Relaxed structures: Pnma SrSnO3(001) on P-3m1 Pr2O2S(01-11)

2 cells of SrSnO3(001) on 3 of Pr2O2S(01-11), with [1-10] along [10-1-1]; the film is strained by +4.8% and −4.9% in the plane and +0.3% along its normal. The learned potential PET-MAD placed the film on the substrate, for up to three pairs of terminations. DFT then relaxed up to 6 Å on each side of the interface, with the rest of the substrate held and the rest of the film rigid, and the same atoms of each slab alone.

The interface (120 O, 36 Pr, 18 S, 28 Sn and 28 Sr atoms), relaxed in r2SCAN+rVV10:
230
Lattice="5.9954 7.6879 0 -5.9954 7.6879 0 0 0 51.2" pbc="T T F"
O -0.003 3.482 6.594
O -2.002 11.17 6.594
O 1.995 11.17 6.594
S -0.002 0.071 7.2
S -2.001 7.759 7.2
S 1.996 7.759 7.2
Pr -4.002 10.082 7.157
Pr -0.005 10.082 7.157
Pr 3.992 10.082 7.157
Pr -3.999 5.55 7.576
Pr -0.002 5.55 7.576
Pr 3.994 5.55 7.576
O -1.999 4.513 8.344
O 1.998 4.513 8.344
O -0.001 12.2 8.344
O -3.999 9.573 9.512
O -0.002 9.573 9.512
O 3.995 9.573 9.512
Pr -0.003 0.79 10.259
Pr -2.001 8.478 10.259
Pr 1.996 8.478 10.259
S -3.999 6.246 10.454
S -0.002 6.246 10.454
S 3.995 6.246 10.454
Pr -1.999 4.01 10.651
Pr 1.997 4.01 10.651
Pr -0.001 11.698 10.651
O 0 2.922 11.396
O -1.998 10.61 11.396
O 1.998 10.61 11.396
O 0 0.299 12.658
O -1.998 7.987 12.658
O 1.998 7.987 12.658
Pr -3.997 6.911 13.407
Pr 0 6.911 13.407
Pr 3.997 6.911 13.407
S -1.998 4.675 13.572
S 1.998 4.675 13.572
S 0 12.363 13.572
Pr 0 2.439 13.737
Pr -1.999 10.127 13.737
Pr 1.999 10.127 13.737
O -3.997 9.052 14.487
O 0 9.052 14.487
O 3.997 9.052 14.487
O -3.997 6.429 15.749
O 0 6.429 15.749
O 3.997 6.429 15.749
Pr -1.998 5.353 16.498
Pr 1.998 5.353 16.498
Pr 0 13.041 16.498
S 0 3.117 16.663
S -1.999 10.805 16.663
S 1.998 10.805 16.663
Pr -3.997 8.569 16.828
Pr 0 8.569 16.828
Pr 3.997 8.569 16.828
O -1.999 7.493 17.577
O 1.998 7.493 17.577
O 0 15.181 17.577
O -1.96 4.908 18.847
O 1.967 4.883 18.849
O -0.002 12.557 18.834
Pr 0.018 3.832 19.631
Pr -2.009 11.437 19.579
Pr 1.999 11.516 19.551
S 4.008 9.276 19.718
S -4.01 9.242 19.791
S 0.012 9.242 19.779
Pr -1.973 7.035 19.919
Pr 1.981 7.019 19.949
Pr -0.003 14.709 19.921
O 3.977 5.905 20.597
O -3.962 6.006 20.636
O -0.015 5.978 20.801
O 2.037 10.992 21.8
O -2.039 10.872 21.877
O 0.012 3.341 21.962
Pr 3.985 9.963 22.513
Pr 0.086 9.955 22.73
S 5.896 7.738 22.837
Pr -4.053 9.917 22.794
Pr 4.021 5.38 22.854
S 2.144 7.736 22.907
Pr -4.053 5.523 22.96
Pr 0.03 5.408 23.201
O 0.022 12.133 23.278
S -1.981 7.787 23.484
O 2.101 4.36 23.709
O -2.167 4.287 23.777
O 0.966 9.885 25.184
O 1.267 2.036 25.276
O 0.924 6.288 25.341
O -4.635 6.019 25.445
O -1.132 11.923 25.828
Sr 2.688 11.732 26.01
O -0.598 4.124 26.052
Sr 2.419 8.013 26.116
Sr 2.269 4.22 26.158
Sr -3.348 7.958 26.22
Sn -0.34 2.186 26.437
O 5.063 7.941 26.428
Sn -0.36 13.679 26.432
Sn -0.496 10.074 26.5
Sn -0.509 6.096 26.625
O -0.831 8.09 26.872
O 3.789 10.084 27.549
O -2.293 5.787 27.568
O 3.718 5.904 27.602
O -2.277 10.249 27.6
O 0.699 2.447 28.128
O 0.731 10.402 28.063
O 0.68 5.758 28.189
O 0.611 13.543 28.19
O -3.703 8.001 28.739
O 2.146 8.039 28.692
Sr -0.811 4.103 29.246
Sn -3.586 6.083 29.238
Sn 2.426 6.119 29.224
Sn -3.56 9.928 29.237
Sn 2.424 9.941 29.199
Sr 5.599 7.999 29.264
Sr -0.89 11.899 29.263
Sr -0.367 8.04 29.357
O 2.575 4.176 29.71
O 2.655 11.854 29.702
O -1.908 6.401 30.506
O 4.08 6.415 30.515
O 4.086 9.62 30.493
O -1.906 9.652 30.519
O 1.107 1.964 30.852
O -4.887 6.399 30.854
O 1.108 6.399 30.854
O 1.107 9.652 30.852
O -0.428 4.182 31.66
O -0.428 11.87 31.66
Sn -0.561 2.26 32.118
Sn -0.561 6.104 32.118
Sr -3.346 8.027 32.075
Sr 2.649 8.027 32.075
Sn -0.561 9.947 32.118
Sn -0.561 13.792 32.118
Sr 2.225 4.182 32.16
Sr 2.225 11.87 32.16
O -0.696 8.026 32.575
O 5.299 8.026 32.575
O -2.232 5.81 33.38
O 3.763 5.81 33.38
O -2.23 10.242 33.381
O 3.765 10.242 33.381
O 0.769 2.554 33.721
O 0.768 5.809 33.723
O 0.769 10.242 33.721
O 0.768 13.497 33.723
O -3.691 8.025 34.529
O 2.305 8.025 34.529
Sr -0.773 4.181 34.944
Sr -0.773 11.868 34.944
Sn -3.559 6.104 34.986
Sn 2.436 6.104 34.986
Sr -0.349 8.025 35.029
Sr 5.647 8.025 35.029
Sn -3.559 9.948 34.986
Sn 2.436 9.948 34.986
O 2.571 4.182 35.444
O 2.57 11.87 35.444
O -1.888 6.398 36.248
O 4.108 6.398 36.248
O -1.887 9.653 36.249
O 4.108 9.653 36.249
O 1.107 1.964 36.59
O -4.887 6.399 36.592
O 1.108 6.399 36.592
O 1.107 9.652 36.59
O -0.428 4.182 37.398
O -0.428 11.87 37.398
Sr -3.346 8.027 37.812
Sr 2.649 8.027 37.812
Sn -0.561 2.26 37.855
Sr 2.225 4.182 37.898
Sn -0.561 6.104 37.855
Sn -0.561 9.947 37.855
Sr 2.225 11.87 37.898
Sn -0.561 13.792 37.855
O -0.696 8.026 38.313
O 5.299 8.026 38.313
O -2.232 5.81 39.118
O 3.763 5.81 39.118
O -2.23 10.242 39.119
O 3.765 10.242 39.119
O 0.769 2.554 39.458
O 0.768 5.809 39.461
O 0.769 10.242 39.458
O 0.768 13.497 39.461
O -3.741 8.025 40.276
O 2.255 8.025 40.276
Sr -0.724 4.181 40.714
Sn -3.551 6.099 40.738
Sn 2.444 6.099 40.738
Sr -0.273 8.026 40.704
Sr 5.722 8.026 40.704
Sn -3.551 9.951 40.738
Sn 2.445 9.951 40.738
Sr -0.724 11.868 40.714
O 2.653 4.181 41.254
O 2.653 11.869 41.254
O -1.789 6.417 41.804
O 4.207 6.417 41.804
O -1.789 9.634 41.806
O 4.207 9.634 41.806
O 1.074 2.045 42.37
O -4.92 6.317 42.371
O 1.075 6.317 42.371
O 1.074 9.733 42.37
Sn -0.754 2.188 43.522
O -0.223 4.182 43.544
Sn -0.754 6.175 43.521
Sn -0.754 9.876 43.522
O -0.223 11.87 43.544
Sn -0.754 13.863 43.521
Sr 2.298 4.183 43.726
Sr 2.298 11.871 43.726
Sr -3.647 8.027 43.838
Sr 2.348 8.027 43.838
O -0.148 0.338 44.172
O -0.148 8.026 44.172
O -2.417 6.051 44.543
O 3.578 6.051 44.543
O -2.417 10.003 44.546
O 3.578 10.003 44.546

The strained slab of Pnma SrSnO3(001) alone (84 O, 28 Sn and 28 Sr atoms), relaxed in r2SCAN+rVV10:
140
Lattice="5.9954 7.6879 0 -5.9954 7.6879 0 0 0 33.6" pbc="T T F"
O 1.299 2.242 7.242
O -4.697 6.199 7.242
O 1.3 6.199 7.243
O 1.3 9.929 7.243
O -0.936 4.22 7.631
O -0.935 11.907 7.631
Sr 2.543 4.22 7.919
Sr 2.542 11.909 7.922
Sr -3.401 8.064 8.043
Sr 2.596 8.064 8.043
Sn -0.349 2.37 8.277
Sn -0.349 6.07 8.277
O -0.867 8.063 8.273
O 5.13 8.064 8.276
Sn -0.349 10.057 8.277
Sn -0.349 13.758 8.277
O -2.181 5.925 9.416
O 3.815 5.924 9.416
O -2.182 10.202 9.415
O 3.814 10.203 9.415
O 0.684 2.616 9.989
O 0.684 5.824 9.99
O 0.683 10.302 9.99
O 0.685 13.509 9.989
O -3.773 8.063 10.524
O 2.226 8.063 10.524
Sn -3.549 6.147 11.045
Sn 2.447 6.146 11.045
Sn -3.549 9.98 11.044
Sn 2.446 9.98 11.045
Sr -0.837 4.22 11.082
Sr -0.383 8.063 11.074
Sr 5.611 8.063 11.073
Sr -0.837 11.906 11.082
O 2.645 4.219 11.515
O 2.644 11.907 11.515
O -1.891 6.459 12.328
O 4.104 6.458 12.328
O -1.892 9.667 12.328
O 4.104 9.667 12.329
O 1.132 2.001 12.67
O -4.862 6.436 12.672
O 1.133 6.436 12.672
O 1.132 9.689 12.67
O -0.403 4.219 13.478
O -0.403 11.906 13.478
Sn -0.536 2.296 13.935
Sn -0.536 6.141 13.935
Sr -3.321 8.064 13.892
Sr 2.674 8.064 13.892
Sn -0.536 9.984 13.935
Sn -0.536 13.829 13.935
Sr 2.25 4.219 13.978
Sr 2.25 11.907 13.978
O -0.671 8.062 14.393
O 5.324 8.062 14.393
O -2.207 5.846 15.198
O 3.788 5.846 15.198
O -2.205 10.279 15.199
O 3.79 10.279 15.199
O 0.794 2.591 15.538
O 0.793 5.846 15.54
O 0.794 10.279 15.538
O 0.793 13.534 15.54
O -3.665 8.062 16.346
O 2.33 8.062 16.346
Sr -0.748 4.217 16.761
Sn -3.534 6.141 16.804
Sn 2.461 6.141 16.804
Sr -0.324 8.062 16.847
Sr 5.672 8.062 16.847
Sn -3.534 9.985 16.803
Sn 2.461 9.985 16.803
Sr -0.748 11.905 16.761
O 2.595 4.219 17.262
O 2.595 11.907 17.262
O -1.863 6.435 18.066
O 4.133 6.435 18.066
O -1.862 9.69 18.066
O 4.133 9.69 18.066
O 1.132 2.001 18.407
O -4.862 6.436 18.409
O 1.133 6.436 18.409
O 1.132 9.689 18.407
O -0.403 4.219 19.215
O -0.403 11.906 19.215
Sr -3.321 8.064 19.63
Sr 2.674 8.064 19.63
Sn -0.536 2.296 19.672
Sr 2.25 4.219 19.715
Sn -0.536 6.141 19.673
Sn -0.536 9.984 19.672
Sr 2.25 11.907 19.715
Sn -0.536 13.829 19.673
O -0.671 8.062 20.13
O 5.324 8.062 20.13
O -2.207 5.846 20.935
O 3.788 5.846 20.935
O -2.205 10.279 20.936
O 3.79 10.279 20.936
O 0.794 2.591 21.276
O 0.793 5.846 21.278
O 0.794 10.279 21.276
O 0.793 13.534 21.278
O -3.716 8.062 22.094
O 2.28 8.062 22.094
Sr -0.248 0.375 22.521
Sr -0.699 4.217 22.531
Sr -0.248 8.063 22.521
Sr -0.699 11.905 22.531
Sn -3.526 6.136 22.555
Sn 2.469 6.136 22.555
Sn -3.526 9.988 22.556
Sn 2.47 9.988 22.556
O 2.678 4.218 23.071
O 2.678 11.906 23.071
O -1.764 6.454 23.621
O 4.232 6.454 23.621
O -1.764 9.67 23.623
O 4.232 9.67 23.623
O 1.099 2.082 24.187
O -4.895 6.354 24.188
O 1.1 6.354 24.188
O 1.099 9.77 24.187
Sn -0.729 2.225 25.339
Sn -0.729 6.212 25.338
Sn -0.729 9.913 25.339
Sn -0.729 13.9 25.338
O -0.198 4.218 25.362
O -0.198 11.906 25.362
Sr 2.323 4.22 25.543
Sr 2.323 11.908 25.543
Sr -3.622 8.064 25.655
Sr 2.373 8.064 25.655
O -0.123 0.374 25.99
O -0.123 8.062 25.99
O -2.393 6.087 26.361
O 3.603 6.087 26.361
O -2.392 10.04 26.363
O 3.603 10.04 26.363

The interface (120 O, 36 Pr, 18 S, 28 Sn and 28 Sr atoms), relaxed in r2SCAN+rVV10:
230
Lattice="5.9954 7.6879 0 -5.9954 7.6879 0 0 0 51.84" pbc="T T F"
O -0.003 3.482 6.724
O -2.002 11.17 6.724
O 1.995 11.17 6.724
S -0.002 0.071 7.33
S -2.001 7.759 7.33
S 1.996 7.759 7.33
Pr -4.002 10.082 7.287
Pr -0.005 10.082 7.287
Pr 3.992 10.082 7.287
Pr -3.999 5.55 7.706
Pr -0.002 5.55 7.706
Pr 3.994 5.55 7.706
O -1.999 4.513 8.474
O 1.998 4.513 8.474
O -0.001 12.2 8.474
O -3.999 9.573 9.642
O -0.002 9.573 9.642
O 3.995 9.573 9.642
Pr -0.003 0.79 10.389
Pr -2.001 8.478 10.389
Pr 1.996 8.478 10.389
S -3.999 6.246 10.584
S -0.002 6.246 10.584
S 3.995 6.246 10.584
Pr -1.999 4.01 10.781
Pr 1.997 4.01 10.781
Pr -0.001 11.698 10.781
O 0 2.922 11.525
O -1.998 10.61 11.525
O 1.998 10.61 11.525
O 0 0.299 12.787
O -1.998 7.987 12.787
O 1.998 7.987 12.787
Pr -3.997 6.911 13.537
Pr 0 6.911 13.537
Pr 3.997 6.911 13.537
S -1.998 4.675 13.702
S 1.998 4.675 13.702
S 0 12.363 13.702
Pr 0 2.439 13.867
Pr -1.999 10.127 13.867
Pr 1.999 10.127 13.867
O -3.997 9.052 14.616
O 0 9.052 14.616
O 3.997 9.052 14.616
O -3.997 6.429 15.878
O 0 6.429 15.878
O 3.997 6.429 15.878
Pr -1.998 5.353 16.628
Pr 1.998 5.353 16.628
Pr 0 13.041 16.628
S 0 3.117 16.793
S -1.999 10.805 16.793
S 1.998 10.805 16.793
Pr -3.997 8.569 16.957
Pr 0 8.569 16.957
Pr 3.997 8.569 16.957
O -1.999 7.493 17.707
O 1.998 7.493 17.707
O 0 15.181 17.707
O -2.03 4.885 18.977
O 2.003 4.886 18.965
O 0.008 12.573 18.975
Pr -0.033 3.816 19.692
Pr -1.985 11.495 19.67
S -4.01 9.264 19.837
Pr 1.995 11.482 19.776
S 3.983 9.245 19.908
S 0.003 9.253 19.921
Pr -2.009 7.015 20.077
Pr 2.005 7.035 20.06
Pr -0.014 14.704 20.078
O 3.99 5.93 20.82
O -4.016 5.951 20.839
O 0.005 5.975 20.755
O -1.971 10.946 21.949
O -0.073 3.286 21.969
O 2.008 10.978 22.119
Pr -4.032 9.895 22.595
Pr -0.072 9.925 22.857
Pr 3.995 9.969 22.942
S -0.042 0.066 23.078
Pr 3.958 5.331 23.103
Pr 0.059 5.463 23.097
S -2.025 7.701 23.077
Pr -3.973 5.442 23.213
S 2.011 7.742 23.228
O 1.983 4.235 23.591
O -0.036 12.043 23.817
O -1.863 4.454 23.953
O -4.68 6.27 25.381
O 4.204 9.527 25.412
O -1.193 9.886 25.354
O 0.511 5.91 25.526
O 3.453 4.5 25.974
Sr 0.023 0.423 26.223
Sr -0.731 3.998 26.243
Sr -0.069 11.974 26.278
Sn -2.832 10.095 26.411
O 2.605 11.73 26.366
Sn 2.222 5.91 26.518
Sr -0.357 7.947 26.488
O 1.231 2.543 26.714
Sn 2.756 9.776 26.715
Sn -3.351 6.049 26.763
O 2.229 7.863 26.907
O -2.912 8.01 26.91
O 1.008 10.098 27.834
O -1.816 5.643 28.056
O 1.21 13.463 28.135
O 1.208 5.576 28.2
O 4.093 6.024 28.213
O 3.983 10.013 28.319
O -2.014 10.222 28.278
O 0.024 0.39 28.854
O -0.425 7.931 29.023
Sr 2.684 7.836 29.429
Sr 2.727 4.21 29.504
Sn -0.328 5.995 29.496
Sr -3.181 7.991 29.473
Sn -0.334 9.889 29.461
Sr 2.451 11.755 29.451
Sn -0.311 13.801 29.458
Sn -0.41 2.15 29.585
O -0.232 4.058 29.942
O -0.228 11.824 29.941
O 1.345 1.939 30.718
O 1.335 9.589 30.736
O 1.265 6.329 30.837
O -4.712 6.377 30.827
O -1.682 6.329 31.098
O 4.313 6.329 31.098
O -1.681 9.583 31.099
O 4.314 9.583 31.099
O 2.778 4.112 31.906
O 2.778 11.8 31.906
Sr -0.14 0.267 32.32
Sr -0.14 7.954 32.32
Sr -0.564 4.112 32.406
Sn -3.35 6.034 32.363
Sn 2.645 6.034 32.363
Sn -3.35 9.878 32.363
Sn 2.645 9.878 32.363
Sr -0.564 11.799 32.406
O -3.485 7.956 32.821
O 2.51 7.956 32.821
O 0.974 2.484 33.626
O 0.976 5.74 33.627
O 0.973 10.172 33.626
O 0.976 13.428 33.627
O -2.021 5.74 33.966
O 3.975 5.74 33.966
O -2.022 10.172 33.968
O 3.974 10.172 33.968
O -0.484 7.956 34.774
O 5.511 7.956 34.774
Sn -0.353 2.19 35.232
Sr 2.433 4.113 35.189
Sn -0.353 6.034 35.231
Sn -0.353 9.878 35.232
Sr 2.433 11.801 35.189
Sn -0.353 13.722 35.231
Sr -3.138 7.956 35.275
Sr 2.857 7.956 35.275
O -0.219 4.111 35.689
O -0.219 11.799 35.689
O 1.318 1.896 36.494
O -4.677 6.329 36.494
O 1.319 6.329 36.494
O 1.318 9.584 36.494
O -1.682 6.329 36.835
O 4.313 6.329 36.835
O -1.681 9.583 36.837
O 4.314 9.583 36.837
O 2.778 4.112 37.643
O 2.778 11.8 37.643
Sr -0.14 0.267 38.057
Sr -0.564 4.112 38.143
Sn -3.35 6.034 38.1
Sn 2.645 6.034 38.1
Sr -0.14 7.954 38.057
Sn -3.35 9.878 38.101
Sn 2.645 9.878 38.101
Sr -0.564 11.799 38.143
O -3.485 7.956 38.558
O 2.51 7.956 38.558
O 0.974 2.484 39.363
O 0.976 5.74 39.364
O 0.973 10.172 39.363
O 0.976 13.428 39.364
O -2.021 5.74 39.703
O 3.975 5.74 39.703
O -2.022 10.172 39.706
O 3.974 10.172 39.706
O -0.458 7.962 40.475
O 5.537 7.962 40.475
Sn -0.372 2.179 40.971
Sr 2.45 4.117 40.958
Sn -0.325 6.039 40.972
Sr -3.165 7.921 40.963
Sr 2.831 7.921 40.963
Sn -0.372 9.867 40.971
Sr 2.45 11.805 40.958
Sn -0.325 13.726 40.972
O -0.281 4.098 41.462
O -0.281 11.786 41.462
O 1.358 1.895 42.051
O 1.358 9.583 42.051
O -4.731 6.228 42.425
O 1.264 6.228 42.425
O -1.733 6.463 42.355
O 4.263 6.463 42.355
O -1.731 9.545 42.765
O 4.264 9.545 42.765
O -3.131 4.101 43.53
O 2.864 4.101 43.53
Sn -3.039 6.097 43.825
Sn 2.956 6.097 43.825
Sn -3.584 9.817 43.76
Sn 2.411 9.817 43.76
Sr -0.494 4.099 43.931
Sr -0.494 11.787 43.931
Sr -0.22 7.904 44.093
Sr 5.775 7.904 44.093
O -3.663 7.889 44.4
O 2.332 7.889 44.4
O 0.823 2.407 44.868
O 0.823 10.095 44.868
O -1.48 5.995 45.038
O 4.515 5.995 45.038

The strained slab of Pnma SrSnO3(001) alone (84 O, 28 Sn and 28 Sr atoms), relaxed in r2SCAN+rVV10:
140
Lattice="5.9954 7.6879 0 -5.9954 7.6879 0 0 0 33.6" pbc="T T F"
O 0.715 6.088 7.015
O 0.72 13.777 7.014
O -1.567 9.705 7.143
O 4.425 9.698 7.146
O -3.102 4.191 7.644
O 2.893 4.194 7.644
Sr -0.533 4.177 7.937
Sr -0.532 11.869 7.937
Sr -0.267 7.998 8.086
Sr 5.737 8 8.087
Sn -3.708 5.987 8.196
Sn 2.284 5.989 8.197
Sn -3.155 9.953 8.248
Sn 2.838 9.95 8.251
O -3.573 7.977 8.469
O 2.408 7.978 8.474
O 0.988 2.523 9.259
O 0.986 10.216 9.263
O -1.988 5.851 9.596
O 4.007 5.853 9.596
O 1.035 5.645 9.712
O 1.036 13.339 9.712
O -2.094 10.175 9.953
O 3.901 10.176 9.954
O -0.457 7.982 10.568
O 5.539 7.983 10.568
Sn -0.374 2.214 11.045
Sr -3.21 7.952 11.049
Sr 2.785 7.952 11.05
Sn -0.373 9.902 11.044
Sr 2.439 4.141 11.055
Sn -0.418 6.046 11.054
Sr 2.437 11.83 11.055
Sn -0.418 13.734 11.053
O -0.291 4.12 11.541
O -0.292 11.809 11.54
O 1.295 1.922 12.274
O 1.295 9.611 12.274
O -4.749 6.367 12.37
O 1.246 6.367 12.369
O -1.727 6.341 12.654
O 4.268 6.341 12.654
O -1.726 9.595 12.656
O 4.269 9.594 12.656
O 2.733 4.123 13.463
O 2.733 11.811 13.463
Sr -0.185 0.278 13.877
Sn -3.395 6.046 13.92
Sn 2.6 6.046 13.92
Sr -0.185 7.966 13.877
Sn -3.395 9.889 13.92
Sn 2.6 9.889 13.92
Sr -0.609 4.123 13.963
Sr -0.609 11.811 13.963
O -3.53 7.968 14.378
O 2.465 7.968 14.378
O 0.928 2.496 15.182
O 0.931 5.751 15.183
O 0.928 10.184 15.182
O 0.931 13.439 15.183
O -2.066 5.751 15.523
O 3.93 5.751 15.523
O -2.067 10.184 15.525
O 3.929 10.184 15.525
O -0.529 7.968 16.331
O 5.466 7.968 16.331
Sr 2.388 4.125 16.746
Sr 2.388 11.813 16.746
Sn -0.398 2.201 16.789
Sn -0.398 6.045 16.788
Sr -3.183 7.968 16.831
Sr 2.812 7.968 16.831
Sn -0.398 9.889 16.789
Sn -0.398 13.733 16.788
O -0.264 4.123 17.246
O -0.264 11.811 17.246
O 1.273 1.907 18.051
O -4.722 6.34 18.051
O 1.274 6.34 18.051
O 1.273 9.595 18.051
O -1.727 6.341 18.392
O 4.268 6.341 18.392
O -1.726 9.595 18.394
O 4.269 9.594 18.394
O 2.733 4.123 19.2
O 2.733 11.811 19.2
Sr -0.185 0.278 19.614
Sr -0.185 7.966 19.614
Sr -0.609 4.123 19.7
Sn -3.395 6.046 19.657
Sn 2.6 6.046 19.657
Sn -3.395 9.889 19.658
Sn 2.6 9.889 19.658
Sr -0.609 11.811 19.7
O -3.53 7.968 20.115
O 2.465 7.968 20.115
O 0.928 2.496 20.92
O 0.931 5.751 20.921
O 0.928 10.184 20.92
O 0.931 13.439 20.921
O -2.066 5.751 21.26
O 3.93 5.751 21.26
O -2.067 10.184 21.263
O 3.929 10.184 21.263
O -0.503 7.974 22.032
O 5.492 7.974 22.032
Sn -0.417 2.191 22.528
Sr 2.405 4.128 22.515
Sn -0.37 6.05 22.529
Sr -3.21 7.933 22.52
Sr 2.786 7.933 22.52
Sn -0.417 9.879 22.528
Sr 2.405 11.816 22.515
Sn -0.37 13.738 22.529
O -0.326 4.11 23.019
O -0.326 11.798 23.019
O 1.313 1.907 23.608
O 1.313 9.595 23.608
O -1.777 6.474 23.912
O 4.218 6.474 23.912
O -4.776 6.239 23.982
O 1.219 6.239 23.982
O -1.776 9.556 24.322
O 4.219 9.556 24.322
O -3.176 4.113 25.087
O 2.819 4.113 25.087
Sn -3.629 9.829 25.316
Sn 2.366 9.829 25.316
Sn -3.084 6.108 25.382
Sn 2.911 6.108 25.382
Sr -0.539 4.111 25.488
Sr -0.539 11.799 25.488
Sr -0.265 7.916 25.65
Sr 5.73 7.916 25.65
O -3.708 7.9 25.957
O 2.287 7.9 25.957
O 0.778 2.419 26.425
O 0.778 10.107 26.425
O -1.525 6.006 26.594
O 4.47 6.006 26.594
